Relaxed structures: P42/nmc ZrO2(100) on F-43m InAs(110)

3 cells of ZrO2(100) on 2 of InAs(110), with [011] along [001]; the film is strained by −2.3% and −4.4% in the plane and +2.1% along its normal. The learned potential PET-MAD placed the film on the substrate, for up to three pairs of terminations. DFT then relaxed up to 6 Å on each side of the interface, with the rest of the substrate held and the rest of the film rigid, and the same atoms of each slab alone.

The strained slab of P42/nmc ZrO2(100) alone (66 O and 33 Zr atoms), relaxed in r2SCAN+rVV10:
99
Lattice="0 6.0877 0 -8.6093 0 0 0 0 32" pbc="T T F"
O -0.963 0.334 6.728
O -3.833 2.363 6.728
O -6.703 4.392 6.728
O -5.3 0.289 6.784
O -8.169 2.318 6.784
O -2.429 4.347 6.785
Zr -7.474 0.257 7.024
Zr -1.735 2.287 7.025
Zr -4.604 4.315 7.024
Zr -4.589 1.293 8.433
Zr -7.459 3.323 8.434
Zr -1.72 5.352 8.434
O -6.781 1.237 8.648
O -2.47 1.247 8.634
O -5.34 3.275 8.634
O -1.041 3.267 8.648
O -8.21 5.305 8.634
O -3.911 5.296 8.648
O -5.052 0.638 10.463
O -0.764 0.616 10.539
O -3.634 2.646 10.539
O -7.922 2.667 10.463
O -6.504 4.675 10.539
O -2.183 4.697 10.463
Zr -7.34 0.448 10.566
Zr -1.601 2.477 10.566
Zr -4.47 4.506 10.566
O -6.719 1.325 12.328
O -2.4 1.348 12.328
Zr -4.465 1.471 12.328
O -5.269 3.377 12.328
O -0.979 3.354 12.328
Zr -7.335 3.501 12.328
O -8.139 5.407 12.328
O -3.849 5.383 12.328
Zr -1.595 5.53 12.328
Zr -7.322 0.469 14.165
O -5.066 0.612 14.165
O -0.779 0.591 14.164
Zr -1.583 2.498 14.165
O -7.936 2.641 14.165
O -3.649 2.62 14.164
Zr -4.453 4.528 14.165
O -6.518 4.649 14.164
O -2.196 4.67 14.165
O -6.719 1.325 16.001
O -2.4 1.348 16.001
Zr -4.465 1.471 16
O -5.269 3.377 16.001
O -0.979 3.354 16.001
Zr -7.335 3.501 16
O -8.139 5.407 16.001
O -3.849 5.383 16.001
Zr -1.595 5.53 16
Zr -7.322 0.469 17.837
O -5.066 0.612 17.837
O -0.779 0.591 17.837
Zr -1.583 2.498 17.837
O -7.936 2.641 17.837
O -3.649 2.62 17.837
Zr -4.453 4.528 17.837
O -6.518 4.649 17.837
O -2.196 4.67 17.837
O -6.719 1.325 19.673
O -2.4 1.348 19.673
Zr -4.465 1.471 19.673
O -5.269 3.377 19.673
O -0.979 3.354 19.673
Zr -7.335 3.501 19.673
O -8.139 5.407 19.673
O -3.849 5.383 19.673
Zr -1.595 5.53 19.673
Zr -7.34 0.446 21.42
Zr -1.6 2.475 21.42
Zr -4.47 4.504 21.42
O -5.049 0.641 21.534
O -0.759 0.622 21.454
O -7.919 2.671 21.534
O -3.628 2.651 21.454
O -6.498 4.681 21.454
O -2.179 4.7 21.534
O -6.79 1.224 23.342
O -1.05 3.253 23.342
O -3.92 5.282 23.342
O -2.479 1.232 23.37
O -5.348 3.261 23.37
O -8.218 5.291 23.37
Zr -4.594 1.285 23.566
Zr -7.464 3.314 23.566
Zr -1.724 5.344 23.566
Zr -7.478 0.252 24.967
Zr -1.738 2.281 24.967
Zr -4.608 4.31 24.967
O -5.3 0.288 25.216
O -8.17 2.317 25.216
O -2.43 4.346 25.216
O -0.958 0.337 25.281
O -3.828 2.366 25.281
O -6.697 4.396 25.281
